Relaxed point defects in BaSr2AlO4F (I4/mcm)

Each is one defect in a periodic cell, named by the atoms that it adds and removes. Nearby atoms may have rearranged, and its site needn't be the most stable one. Unless it was free, the lattice is the bulk crystal's, which may come from another functional.

Ba in place of one O atom (Al8Ba9F8O31Sr16, charge +2), loosely relaxed in r2SCAN:
72
Lattice="-6.9011 -6.9011 0 6.9011 -6.9011 0 0 0 11.2063" pbc="T T T"
Sr -1.098 -11.451 0.007
O 0.938 -11.349 1.543
O -0.994 -9.415 1.542
O 4.471 -5.875 1.519
O -4.424 -7.887 1.613
O -2.523 -5.98 1.58
O 0.916 -4.428 1.596
O -0.975 -2.544 1.596
O 2.512 -7.837 1.703
Ba -0.199 -6.795 2.62
Ba -3.341 -3.665 2.616
Ba -3.442 -10.336 2.741
Al 0.014 -10.339 2.727
Ba -6.882 -6.897 2.737
Al 3.578 -6.771 2.672
Al -3.48 -6.942 2.76
Al -0.002 -3.458 2.772
O 4.511 -7.783 3.811
O 2.569 -5.85 3.823
O -0.938 -11.289 3.935
O -2.479 -7.836 3.919
O -4.384 -5.943 3.912
O -0.981 -4.442 3.911
O 0.928 -2.522 3.941
Ba 2.038 -8.341 4.4
Sr -4.658 -8.109 5.544
Sr -2.319 -5.765 5.548
Sr 4.563 -5.787 5.544
F 3.391 -3.454 5.548
F -0.01 -0.065 5.549
Sr 1.084 -11.689 5.573
Sr -1.326 -9.269 5.583
Sr 1.188 -4.635 5.571
Sr -1.189 -2.267 5.567
F 3.362 -10.249 5.655
F 0.14 -7.006 5.689
O 0.672 -9.712 6.988
Sr 2.159 -8.128 7.231
O -2.523 -7.859 7.209
O -4.421 -5.973 7.203
O -0.991 -4.436 7.232
O 0.929 -2.519 7.194
O 4.539 -7.723 7.333
O -1.159 -11.505 7.354
O 2.642 -5.776 7.351
Al -0.128 -10.486 8.372
Ba -3.492 -10.296 8.398
Al -3.517 -6.955 8.357
Al -0.007 -3.451 8.366
Ba 0.045 -0.046 8.398
Ba -0.294 -6.762 8.485
Al 3.72 -6.635 8.496
Ba -3.334 -3.713 8.462
O 0.985 -11.292 9.497
O -0.93 -9.361 9.489
O -4.439 -7.882 9.53
O 2.588 -7.754 9.479
O -2.545 -5.975 9.513
O 0.901 -4.434 9.535
O -0.991 -2.54 9.53
O 4.514 -5.859 9.764
F -3.453 -3.466 11.149
Sr 1.177 -9.171 11.167
Sr -2.33 -8.114 11.168
Sr 4.654 -8.056 11.183
F -0.021 -6.898 11.153
Sr -4.664 -5.781 11.166
Sr 2.295 -5.698 11.177
Sr -1.135 -4.578 11.175
F 3.403 -3.431 11.163
Sr 1.146 -2.305 11.19
F 0.022 -0.051 11.171

Ba in place of one O atom (Al8Ba9F8O31Sr16, charge +4), loosely relaxed in r2SCAN:
72
Lattice="-6.9011 -6.9011 0 6.9011 -6.9011 0 0 0 11.2063" pbc="T T T"
Sr -2.285 -8.086 0
Sr -4.636 -5.736 0
F 3.421 -10.329 0.074
F 0.023 -6.931 0.075
O 0.637 -11.546 1.645
O -1.197 -9.715 1.645
O -4.37 -7.821 1.675
O 2.584 -7.769 1.733
O -2.445 -5.895 1.658
O 1.01 -4.334 1.666
O -0.884 -2.441 1.664
O 4.68 -5.672 1.972
Al -0.985 -11.336 2.368
Al -3.402 -6.853 2.819
Ba -0.085 -6.447 2.756
Ba -2.989 -3.536 2.755
Al 0.088 -3.361 2.812
Al 3.543 -6.809 2.909
Ba 3.253 -3.252 2.87
Ba 0.199 -0.198 2.868
Ba 0.894 -9.45 3.129
O -2.411 -7.796 3.955
O 4.441 -7.845 4.013
O -4.347 -5.862 3.954
O 2.508 -5.911 4.013
O -0.885 -4.337 3.95
O 0.996 -2.454 4.013
O -0.812 -11.165 4.105
F 3.331 -10.284 5.454
F 0.067 -7.019 5.457
F -3.471 -10.328 5.633
F -6.877 -6.923 5.634
Sr -2.284 -5.733 5.649
Sr -4.598 -8.049 5.704
Sr 4.664 -5.687 5.668
Sr 1.188 -4.598 5.672
Sr -1.149 -2.265 5.671
Sr 1.197 -11.662 5.756
Sr -1.31 -9.155 5.755
Sr 2.438 -7.913 5.802
O 0.933 -9.418 7.027
O -0.949 -4.4 7.222
O -0.972 -11.324 7.319
O -2.499 -7.829 7.28
O 4.428 -7.831 7.282
O -4.378 -5.951 7.28
O 2.521 -5.924 7.282
O 0.964 -2.485 7.283
Al 0.058 -10.294 8.314
Ba -0.018 -6.855 8.397
Al 3.453 -6.899 8.439
Ba -3.404 -3.469 8.392
Al -0.007 -3.457 8.405
Ba 3.394 -3.428 8.414
Ba 0.022 -0.057 8.419
Al -3.434 -6.885 8.455
O 1.04 -11.211 9.491
O -0.86 -9.312 9.491
O 2.464 -7.888 9.521
O -4.386 -7.836 9.602
O -2.474 -5.925 9.586
O 0.931 -4.426 9.566
O -0.977 -2.52 9.566
O 4.348 -6.004 9.65
Sr -1.128 -11.479 10.799
Sr 1.194 -9.156 11.006
Sr -1.153 -4.604 11.103
Sr 4.659 -8.078 11.18
F 6.881 -6.908 11.161
Sr 2.272 -5.695 11.18
F 3.442 -3.47 11.16
Sr 1.181 -2.268 11.154

Ba in place of one O atom (Al8Ba9F8O31Sr16, charge -2), loosely relaxed in r2SCAN:
72
Lattice="-6.9011 -6.9011 0 6.9011 -6.9011 0 0 0 11.2063" pbc="T T T"
Sr 1.165 -9.217 0.088
Sr -2.303 -8.152 0.052
Sr 2.23 -5.772 0.182
O 0.677 -11.815 1.429
O -2.961 -5.981 1.467
O -0.97 -9.647 1.594
O 2.864 -7.99 1.634
O -0.813 -2.273 1.625
O -4.457 -8.064 1.669
O 4.441 -5.91 1.655
O 1.092 -4.167 1.698
Ba -0.762 -5.948 2.444
Al 0.11 -10.708 2.683
Ba -3.356 -10.385 2.811
Al -3.625 -6.989 2.794
Ba -3.302 -3.417 2.817
Al 0.092 -3.215 2.824
Ba 0.015 -0.056 2.843
Al 3.643 -6.931 2.856
Ba 0.811 -8.084 3.228
O -2.498 -7.85 3.901
O -0.942 -11.403 3.996
O -4.495 -6.078 4.027
O 2.682 -5.996 4.031
O 1.075 -2.395 4.037
O 4.611 -7.815 4.056
O -0.854 -4.098 4.129
Sr 1.216 -4.661 5.544
Sr 1.194 -11.52 5.577
Sr -1.183 -9.226 5.64
Sr 4.666 -5.752 5.637
Sr -2.232 -5.75 5.597
F 3.471 -3.482 5.631
Sr -4.568 -8.066 5.651
F 0.035 -6.959 5.74
F -6.866 -6.909 5.706
F -3.34 -3.494 5.72
Sr -1.077 -2.271 5.705
Sr 2.439 -8.09 5.808
O -2.459 -7.865 7.227
O -0.962 -11.287 7.269
O 0.973 -9.394 7.29
O 4.414 -7.865 7.337
O -4.377 -5.968 7.257
O 2.514 -5.93 7.295
O -0.886 -4.473 7.253
O 0.998 -2.53 7.29
Al -0.006 -10.334 8.418
Al -3.416 -6.934 8.387
Ba 0.012 -6.911 8.43
Ba -3.48 -3.491 8.42
Al 0.035 -3.509 8.408
Ba 3.447 -3.499 8.435
Ba 0.004 -0.012 8.388
Al 3.431 -6.899 8.467
O 0.962 -11.298 9.523
O -4.351 -7.919 9.527
O -2.511 -5.942 9.521
O -0.987 -2.563 9.513
O -0.982 -9.402 9.563
O 2.466 -7.85 9.61
O 4.41 -5.967 9.575
O 0.958 -4.433 9.613
Sr -1.273 -4.536 11.035
F -0.014 -0.123 11.007
F -0.126 -6.884 11.076
Sr -4.711 -5.833 11.087
Sr -1.192 -11.565 11.154
F 3.409 -10.359 11.153
Sr 4.647 -8.049 11.175
F 3.438 -3.501 11.17
Sr 1.171 -2.328 11.188

Ba in place of one O atom (Al8Ba9F8O31Sr16, charge -4), loosely relaxed in r2SCAN:
72
Lattice="-6.9011 -6.9011 0 6.9011 -6.9011 0 0 0 11.2063" pbc="T T T"
Sr -2.309 -8.141 0.027
Sr 1.165 -9.191 0.153
Sr 2.233 -5.79 0.174
O 0.601 -11.874 1.401
O -0.98 -9.652 1.494
O -2.875 -6.006 1.486
O -4.476 -8.02 1.636
O 2.894 -8.047 1.564
O 4.345 -5.912 1.613
O -0.812 -2.304 1.6
O 1.064 -4.224 1.668
Ba -0.646 -6.175 2.629
Al 0.036 -10.751 2.664
Ba -3.345 -10.382 2.816
Al -3.641 -6.968 2.785
Ba -3.308 -3.437 2.814
Al 0.047 -3.295 2.798
Ba -0.042 -0.092 2.836
Al 3.501 -6.909 2.878
Ba 0.944 -8.354 3.366
O -0.979 -11.546 3.944
O -2.598 -7.857 3.93
O 4.597 -7.777 4.042
O -4.527 -6.064 4.008
O 1.041 -2.434 4.006
O 2.818 -5.719 4.073
O -0.861 -4.151 4.144
Sr -1.057 -9.161 5.498
Sr 1.19 -11.514 5.572
Sr -4.559 -8.069 5.62
Sr -2.273 -5.721 5.637
Sr 4.681 -5.733 5.647
Sr 1.241 -4.62 5.571
F -3.39 -10.307 5.674
Sr 2.508 -8.026 5.674
F -6.842 -6.942 5.71
F -3.314 -3.481 5.732
Sr -1.088 -2.264 5.685
F -0.049 -6.778 5.818
O -0.913 -11.267 7.239
O -2.47 -7.856 7.209
O 1.02 -9.339 7.348
O -4.364 -5.944 7.265
O 2.519 -5.909 7.305
O -0.946 -4.422 7.287
O 0.99 -2.535 7.292
O 4.431 -7.867 7.355
Ba 0.003 -13.787 8.374
Ba -3.418 -10.376 8.398
Al 0.01 -10.308 8.407
Ba 3.414 -10.343 8.426
Al -3.409 -6.929 8.385
Ba 0.03 -6.928 8.438
Al 0.016 -3.498 8.429
Al 3.432 -6.894 8.454
O 0.936 -11.324 9.518
O -1.008 -9.395 9.531
O -4.369 -7.91 9.513
O -2.49 -5.98 9.545
O 4.428 -5.946 9.534
O 2.488 -7.822 9.624
O 0.955 -4.439 9.605
O -0.971 -2.551 9.552
F -0.006 -0.138 10.981
Sr -1.21 -11.559 11.123
F -0.113 -6.871 11.145
Sr -4.703 -5.828 11.117
F -3.499 -3.509 11.141
F 3.417 -3.488 11.14
Sr 4.646 -8.038 11.181
Sr -1.261 -4.566 11.152
Sr 1.16 -2.342 11.186

Ba in place of one O atom (Al8Ba9F8O31Sr16, charge +3, atomic moments summing to 0.4 μB), loosely relaxed in r2SCAN:
72
Lattice="-6.9011 -6.9011 0 6.9011 -6.9011 0 0 0 11.2063" pbc="T T T"
Sr -2.3 -8.105 0.008
Sr -4.652 -5.752 0.007
F 3.373 -10.334 0.128
F 0.018 -6.98 0.13
O 0.516 -11.712 1.574
O -1.356 -9.839 1.578
O -4.365 -7.816 1.681
O 2.621 -7.73 1.674
O -2.434 -5.881 1.675
O 0.996 -4.339 1.682
O -0.897 -2.451 1.682
O 4.625 -5.731 1.934
Al -1.054 -11.409 2.366
Ba 0.906 -9.47 2.679
Al -3.391 -6.843 2.82
Al 0.082 -3.362 2.829
Al 3.528 -6.824 2.91
Ba -0.063 -6.433 2.868
Ba -3.007 -3.509 2.87
Ba 3.237 -3.266 2.889
Ba 0.186 -0.212 2.889
O -2.396 -7.785 3.948
O 4.444 -7.847 4.016
O -4.334 -5.853 3.951
O 2.504 -5.907 4.014
O -0.879 -4.318 3.99
O 0.996 -2.451 4.027
O -0.862 -11.215 4.076
F -3.443 -10.296 5.629
F -6.844 -6.892 5.629
F 0.027 -6.848 5.611
F -3.395 -3.425 5.616
Sr 1.206 -11.545 5.675
Sr -1.196 -9.147 5.679
Sr -4.571 -8.021 5.709
Sr -2.276 -5.727 5.689
Sr 4.657 -5.696 5.658
Sr 1.207 -4.574 5.704
Sr -1.124 -2.241 5.706
Sr 2.384 -7.969 5.78
O 0.977 -9.375 7.19
O -0.958 -11.31 7.277
O -2.486 -7.825 7.276
O 4.459 -7.811 7.276
O -4.375 -5.937 7.275
O 2.54 -5.893 7.275
O -0.935 -4.387 7.253
O 0.977 -2.475 7.313
Al 0.034 -10.318 8.328
Ba -3.472 -10.312 8.4
Ba -6.861 -6.924 8.399
Al 3.481 -6.87 8.41
Ba -0.021 -6.845 8.387
Ba -3.393 -3.472 8.388
Al -0.001 -3.452 8.434
Al -3.43 -6.881 8.45
O 1.008 -11.254 9.5
O -0.901 -9.344 9.501
O 2.508 -7.842 9.509
O -4.38 -7.83 9.604
O 4.373 -5.978 9.62
O -2.472 -5.923 9.591
O 0.923 -4.434 9.59
O -0.984 -2.527 9.59
Sr -1.141 -11.492 10.818
Sr 1.214 -9.14 10.835
Sr -1.164 -4.613 11.145
F 3.387 -3.469 11.119
F -0.018 -0.064 11.118
Sr 4.654 -8.066 11.188
Sr 2.284 -5.696 11.188
Sr 1.174 -2.276 11.151

Ba in place of one O atom (Al8Ba9F8O31Sr16, charge +1, atomic moments summing to 0.5 μB), loosely relaxed in r2SCAN:
72
Lattice="-6.9011 -6.9011 0 6.9011 -6.9011 0 0 0 11.2063" pbc="T T T"
Sr -1.094 -11.449 0.023
O 0.928 -11.345 1.521
O -0.998 -9.426 1.521
O 4.458 -5.889 1.525
O -4.44 -7.903 1.598
O -2.55 -6.006 1.563
O 0.941 -4.395 1.586
O -0.945 -2.516 1.588
O 2.512 -7.841 1.687
Ba -0.2 -6.797 2.626
Ba -3.346 -3.665 2.625
Ba 0.008 -13.781 2.734
Ba -3.426 -10.347 2.74
Al 0.045 -10.305 2.744
Al -3.499 -6.96 2.749
Al 3.558 -6.792 2.688
Al 0.009 -3.447 2.769
O 4.529 -7.774 3.808
O 2.573 -5.83 3.813
O -0.933 -11.286 3.934
O -2.517 -7.855 3.914
O -4.406 -5.983 3.908
O -0.971 -4.433 3.904
O 0.929 -2.52 3.953
Ba 1.983 -8.401 4.467
Sr 1.107 -11.676 5.543
Sr -4.659 -8.111 5.544
Sr -2.315 -5.77 5.54
Sr 4.559 -5.79 5.536
F 3.394 -3.454 5.549
Sr -1.315 -9.248 5.55
Sr 1.188 -4.652 5.56
Sr -1.209 -2.267 5.556
F -0.01 -0.062 5.552
F 3.414 -10.372 5.67
F 0.02 -6.956 5.709
O 0.684 -9.694 6.996
Sr 2.192 -8.099 7.194
O -2.529 -7.865 7.218
O -4.426 -5.979 7.211
O -0.992 -4.438 7.238
O 0.927 -2.522 7.203
O -1.152 -11.501 7.355
O 4.564 -7.707 7.354
O 2.655 -5.754 7.368
Al -0.121 -10.479 8.368
Ba -3.48 -10.288 8.391
Al -3.515 -6.953 8.362
Ba -6.849 -6.936 8.393
Al -0.011 -3.457 8.372
Ba -0.292 -6.771 8.478
Al 3.728 -6.624 8.508
Ba -3.336 -3.709 8.453
O 0.99 -11.287 9.494
O -0.928 -9.359 9.488
O -4.436 -7.88 9.534
O 2.597 -7.744 9.477
O -2.54 -5.972 9.513
O 0.895 -4.439 9.542
O -0.993 -2.544 9.537
O 4.523 -5.849 9.774
F -0.02 -6.894 11.145
F -3.447 -3.464 11.139
Sr 1.179 -9.169 11.18
Sr -2.328 -8.115 11.174
Sr 4.653 -8.052 11.191
Sr -4.665 -5.777 11.171
Sr 2.297 -5.699 11.186
Sr -1.139 -4.583 11.198
F 3.407 -3.431 11.153
Sr 1.143 -2.307 11.185
F 0.023 -0.046 11.16

Ba in place of one O atom (Al8Ba9F8O31Sr16, charge -1, atomic moments summing to 0.6 μB), loosely relaxed in r2SCAN:
72
Lattice="-6.9011 -6.9011 0 6.9011 -6.9011 0 0 0 11.2063" pbc="T T T"
Sr -2.304 -8.149 0.032
Sr 1.159 -9.21 0.077
Sr 2.254 -5.771 0.145
O 0.696 -11.796 1.44
O -2.953 -5.919 1.5
O -0.946 -9.617 1.617
O 2.852 -7.989 1.644
O 4.45 -5.909 1.648
O -0.863 -2.39 1.624
O -4.45 -8.042 1.657
O 1.099 -4.194 1.72
Ba -0.723 -5.964 2.415
Al 0.098 -10.716 2.697
Ba -3.344 -10.378 2.812
Al -3.63 -6.969 2.789
Al 3.644 -6.916 2.847
Ba -3.364 -3.426 2.825
Al 0.12 -3.215 2.839
Ba 0.004 -0.063 2.828
Ba 0.835 -8.104 3.252
O -2.465 -7.801 3.875
O -0.953 -11.417 3.993
O 4.591 -7.829 4.042
O -4.483 -6.054 4.027
O 2.66 -6 4.015
O 1.071 -2.385 4.045
O -0.874 -4.123 4.076
Sr 1.217 -4.667 5.549
Sr 1.179 -11.534 5.605
Sr -1.182 -9.229 5.648
Sr -2.239 -5.758 5.619
Sr 4.661 -5.754 5.64
F 3.472 -3.474 5.619
Sr -4.573 -8.06 5.656
F 0.052 -6.968 5.733
F -6.874 -6.913 5.699
F -3.355 -3.493 5.701
Sr -1.088 -2.275 5.694
Sr 2.443 -8.081 5.845
O -2.458 -7.863 7.224
O -0.888 -4.472 7.239
O -0.97 -11.284 7.275
O 0.975 -9.397 7.299
O 4.419 -7.866 7.345
O -4.372 -5.968 7.261
O 2.514 -5.939 7.297
O 1 -2.526 7.275
Ba 3.408 -10.391 8.415
Al -0.007 -10.337 8.425
Al -3.418 -6.941 8.391
Ba 0.017 -6.922 8.426
Al 0.038 -3.501 8.389
Ba 3.45 -3.495 8.428
Ba 0.004 -0.014 8.397
Al 3.437 -6.897 8.476
O 0.958 -11.303 9.533
O -4.348 -7.926 9.534
O -2.503 -5.953 9.524
O -0.984 -2.56 9.502
O -0.968 -9.391 9.576
O 2.465 -7.847 9.616
O 4.402 -5.96 9.591
O 0.949 -4.433 9.601
Sr -1.28 -4.53 10.977
F -0.015 -0.138 11.045
F -0.12 -6.833 11.095
Sr -4.707 -5.832 11.092
Sr -1.183 -11.562 11.155
F 3.403 -10.357 11.156
Sr 4.645 -8.062 11.179
F 3.444 -3.498 11.177
Sr 1.176 -2.338 11.181

Ba in place of one O atom (Al8Ba9F8O31Sr16, charge -3, atomic moments summing to 0.5 μB), loosely relaxed in r2SCAN:
72
Lattice="-6.9011 -6.9011 0 6.9011 -6.9011 0 0 0 11.2063" pbc="T T T"
Sr -2.316 -8.144 0.024
Sr 1.159 -9.183 0.135
Sr 2.238 -5.783 0.173
O 0.637 -11.829 1.414
O -0.98 -9.623 1.535
O -2.92 -6.002 1.475
O -4.481 -8.04 1.649
O 2.893 -7.997 1.612
O 4.417 -5.899 1.615
O -0.813 -2.294 1.615
O 1.064 -4.219 1.679
Ba -0.715 -6.104 2.558
Al 0.056 -10.716 2.675
Ba -3.354 -10.38 2.806
Al -3.65 -6.977 2.786
Al 3.616 -6.9 2.85
Ba -3.296 -3.442 2.814
Al 0.062 -3.273 2.808
Ba -0.007 -0.069 2.833
Ba 0.948 -8.226 3.368
O -2.585 -7.855 3.922
O -0.977 -11.507 3.955
O 4.598 -7.802 4.048
O -4.52 -6.061 4.012
O 2.758 -5.857 4.027
O 1.054 -2.431 4.019
O -0.864 -4.142 4.131
Sr -1.122 -9.19 5.544
Sr 1.189 -11.513 5.575
F -3.412 -10.354 5.644
Sr -4.569 -8.071 5.63
Sr -2.266 -5.736 5.628
Sr 4.678 -5.737 5.641
Sr 1.226 -4.649 5.551
F -6.861 -6.933 5.704
F -3.32 -3.492 5.735
Sr -1.082 -2.28 5.691
Sr 2.495 -8.069 5.751
F -0.041 -6.858 5.784
O -0.928 -11.26 7.238
O -2.475 -7.866 7.216
O 1.023 -9.353 7.336
O -4.371 -5.955 7.26
O 2.519 -5.927 7.292
O -0.918 -4.45 7.272
O 0.991 -2.537 7.289
O 4.423 -7.875 7.355
Ba 3.42 -10.375 8.438
Al 0.01 -10.312 8.408
Ba -6.892 -6.895 8.38
Al -3.416 -6.931 8.387
Ba 0.019 -6.922 8.439
Al 0.025 -3.508 8.421
Ba 3.468 -3.481 8.406
Al 3.436 -6.891 8.462
O 0.941 -11.317 9.517
O -0.996 -9.392 9.537
O -4.368 -7.913 9.517
O -2.501 -5.964 9.537
O 4.43 -5.944 9.542
O -0.975 -2.562 9.539
O 2.483 -7.819 9.628
O 0.962 -4.442 9.606
F -0.008 -0.128 10.996
Sr -1.194 -11.545 11.131
F -0.125 -6.865 11.123
Sr -4.712 -5.822 11.104
Sr -1.267 -4.554 11.121
F 3.403 -10.377 11.159
Sr 4.652 -8.041 11.175
F 3.422 -3.494 11.152
Sr 1.162 -2.338 11.183

Ba in place of one O atom (Al8Ba9F8O31Sr16, charge -5, atomic moments summing to 0.5 μB), loosely relaxed in r2SCAN:
72
Lattice="-6.9011 -6.9011 0 6.9011 -6.9011 0 0 0 11.2063" pbc="T T T"
Sr -2.306 -8.125 0.048
Sr 1.169 -9.193 0.156
Sr 2.226 -5.797 0.184
O 0.569 -11.903 1.396
O -2.897 -5.997 1.426
O -0.973 -9.668 1.486
O 2.895 -8.041 1.545
O -4.461 -7.997 1.626
O 4.338 -5.912 1.608
O -0.797 -2.304 1.606
O 1.079 -4.205 1.652
Ba -0.667 -6.16 2.642
Al 0.038 -10.768 2.658
Ba -3.343 -10.365 2.807
Al -3.619 -6.932 2.795
Ba -3.246 -3.492 2.822
Al 0.066 -3.303 2.806
Ba -0.041 -0.098 2.847
Al 3.489 -6.909 2.873
Ba 0.955 -8.382 3.371
O -0.99 -11.55 3.943
O -2.647 -7.929 3.922
O 4.589 -7.772 4.042
O -4.615 -6.125 4.009
O 1.074 -2.429 3.992
O 2.824 -5.707 4.07
O -0.817 -4.113 4.176
Sr -1.056 -9.136 5.459
Sr 1.177 -11.526 5.572
Sr -4.554 -8.063 5.615
Sr -2.277 -5.728 5.592
Sr 4.671 -5.732 5.645
Sr 1.24 -4.616 5.563
F -3.383 -10.314 5.686
Sr 2.5 -8.019 5.678
F -3.329 -3.483 5.744
Sr -1.098 -2.269 5.689
F 0.032 -0.05 5.718
F -0.034 -6.774 5.837
O -0.914 -11.269 7.246
O -2.472 -7.881 7.23
O -4.379 -5.958 7.276
O 2.519 -5.9 7.313
O -0.935 -4.407 7.282
O 0.994 -2.523 7.301
O 1.023 -9.332 7.367
O 4.43 -7.872 7.363
Ba 0.02 -13.78 8.372
Ba -3.418 -10.36 8.398
Ba 3.422 -10.36 8.422
Al 0.009 -10.306 8.41
Al -3.404 -6.929 8.387
Ba 0.019 -6.923 8.438
Al 0.022 -3.493 8.431
Al 3.431 -6.892 8.453
O 0.934 -11.318 9.525
O -1.012 -9.401 9.536
O -4.368 -7.901 9.521
O -2.483 -5.971 9.54
O 4.432 -5.945 9.528
O 2.489 -7.814 9.626
O 0.961 -4.433 9.606
O -0.963 -2.543 9.551
F -0.014 -0.14 10.97
Sr -1.22 -11.557 11.128
F -0.107 -6.879 11.134
Sr -4.712 -5.825 11.117
F -3.484 -3.489 11.123
F 3.415 -3.483 11.139
Sr 4.647 -8.039 11.183
Sr -1.253 -4.559 11.173
Sr 1.167 -2.326 11.19

Sr in place of one F atom (Al8Ba8F7O32Sr17, charge +1), loosely relaxed in r2SCAN:
72
Lattice="-6.9011 -6.9011 0 6.9011 -6.9011 0 0 0 11.2063" pbc="T T T"
F -3.46 -3.482 0.018
Sr 1.179 -9.204 0.057
Sr -2.28 -8.049 0.071
F -0.014 -6.946 0.08
Sr 2.204 -5.765 0.148
Sr -1.184 -4.641 0.067
F 3.418 -3.417 0.098
Sr 1.142 -2.334 0.102
Sr -1.226 -11.41 0.272
O -4.452 -7.841 1.649
O 0.951 -11.3 1.654
O -0.961 -9.404 1.742
O 2.519 -7.9 1.691
O -2.515 -5.946 1.673
O 4.399 -5.948 1.699
O 0.927 -4.379 1.728
O -0.984 -2.484 1.657
Al -3.494 -6.887 2.794
Ba -0.031 -6.907 2.815
Al 3.472 -6.937 2.831
Ba 6.892 -6.901 2.767
Ba -3.456 -3.463 2.804
Ba 3.411 -3.457 2.843
Al -0.054 -3.419 2.845
Al 0.032 -10.369 2.86
O -2.56 -7.873 3.943
O -0.911 -11.345 3.998
O 0.992 -9.421 3.991
O 4.433 -7.85 4.03
O 2.516 -5.959 3.956
O -4.434 -5.947 3.984
O -1.016 -4.361 3.99
O 0.896 -2.464 4.007
Sr -1.146 -9.157 5.536
Sr -4.547 -8.09 5.485
Sr 2.276 -8.05 5.54
F -0.023 -6.915 5.523
Sr 1.133 -4.692 5.545
Sr -2.299 -5.751 5.571
Sr 4.607 -5.729 5.562
F 3.449 -3.469 5.582
Sr -1.178 -2.289 5.633
Sr 1.192 -11.522 5.662
F 3.466 -10.312 5.665
F -6.854 -6.904 5.733
O -0.975 -10.993 7.197
O 1.042 -9.256 7.213
O -2.381 -7.843 7.204
O 2.374 -6.072 7.18
O -1.028 -4.543 7.228
O 1.061 -2.928 7.248
O -4.334 -6.011 7.293
O 4.635 -7.542 7.496
Ba 0.67 -0.826 8.299
Al 0.078 -10.097 8.383
Al -3.256 -6.897 8.401
Ba -0.002 -6.918 8.417
Al 3.261 -6.902 8.447
Al -0.039 -3.751 8.432
Ba -3.429 -3.481 8.435
Ba 3.419 -3.418 8.404
Sr -1.006 -12.602 8.792
O 0.972 -11.194 9.461
O -0.95 -2.679 9.513
O -0.935 -9.338 9.612
O -4.124 -7.987 9.551
O 2.469 -7.986 9.572
O -2.445 -5.919 9.606
O 0.9 -4.597 9.639
O 3.897 -5.745 9.677
Sr 4.617 -8.109 11.195
Sr -4.676 -5.73 11.169

Sr in place of one F atom (Al8Ba8F7O32Sr17, charge +3), loosely relaxed in r2SCAN:
72
Lattice="-6.9011 -6.9011 0 6.9011 -6.9011 0 0 0 11.2063" pbc="T T T"
Sr 1.107 -9.173 0
Sr 2.267 -5.797 -0.001
Sr -1.302 -11.265 0.08
Sr 4.354 -8.203 0.083
Sr -4.357 -5.598 0.079
Sr 1.305 -2.554 0.084
O 0.802 -11.422 1.563
O -0.947 -9.349 1.643
O 2.442 -7.847 1.645
O -4.529 -7.698 1.558
O 4.516 -6.102 1.565
O -2.447 -5.96 1.642
O 0.941 -4.46 1.644
O -0.796 -2.377 1.559
Al -0.024 -10.368 2.789
Al -3.47 -6.881 2.787
Ba -0.004 -6.902 2.833
Al 3.461 -6.925 2.792
Al 0.02 -3.436 2.789
Ba 6.898 -6.902 2.913
Ba -3.453 -3.452 2.87
Ba 3.451 -3.454 2.871
O -1.015 -11.278 3.941
O 0.982 -9.451 3.938
O -2.553 -7.89 3.934
O 4.372 -7.917 3.942
O -4.377 -5.889 3.941
O 2.546 -5.917 3.94
O -0.992 -4.351 3.935
O 1.012 -2.53 3.942
F -0.003 -0.002 5.431
Sr 1.171 -11.461 5.554
Sr -1.185 -9.194 5.633
Sr -4.561 -8.076 5.553
Sr 2.289 -8.085 5.633
Sr -2.295 -5.72 5.633
Sr 4.556 -5.731 5.554
Sr 1.18 -4.61 5.633
F -3.453 -3.452 5.597
F 3.449 -3.453 5.597
Sr -1.175 -2.344 5.553
F -0.003 -6.902 5.656
O -1.022 -11.308 7.22
O 4.404 -7.924 7.222
O -4.407 -5.881 7.22
O 1.02 -2.499 7.222
O 0.999 -9.518 7.344
O -2.616 -7.903 7.343
O 2.614 -5.904 7.345
O -1.001 -4.288 7.344
Ba 6.899 -6.9 7.9
Ba -3.452 -3.451 8.339
Ba 3.45 -3.452 8.339
Al -0.044 -10.465 8.445
Al -3.563 -6.86 8.443
Ba -0.001 -6.904 8.421
Al 3.56 -6.946 8.447
Al 0.042 -3.341 8.446
O -0.93 -9.42 9.596
O 2.514 -7.831 9.597
O -2.517 -5.975 9.594
O 0.927 -4.389 9.596
O 0.693 -11.617 9.658
O -4.714 -7.597 9.658
O 4.715 -6.213 9.66
O -0.691 -2.189 9.66
Sr 0.009 -0.017 10.755
Sr -2.272 -8.014 11.205
F -0.003 -6.904 11.197
Sr -1.111 -4.634 11.204
F -3.448 -3.452 11.174
F 3.453 -3.456 11.175
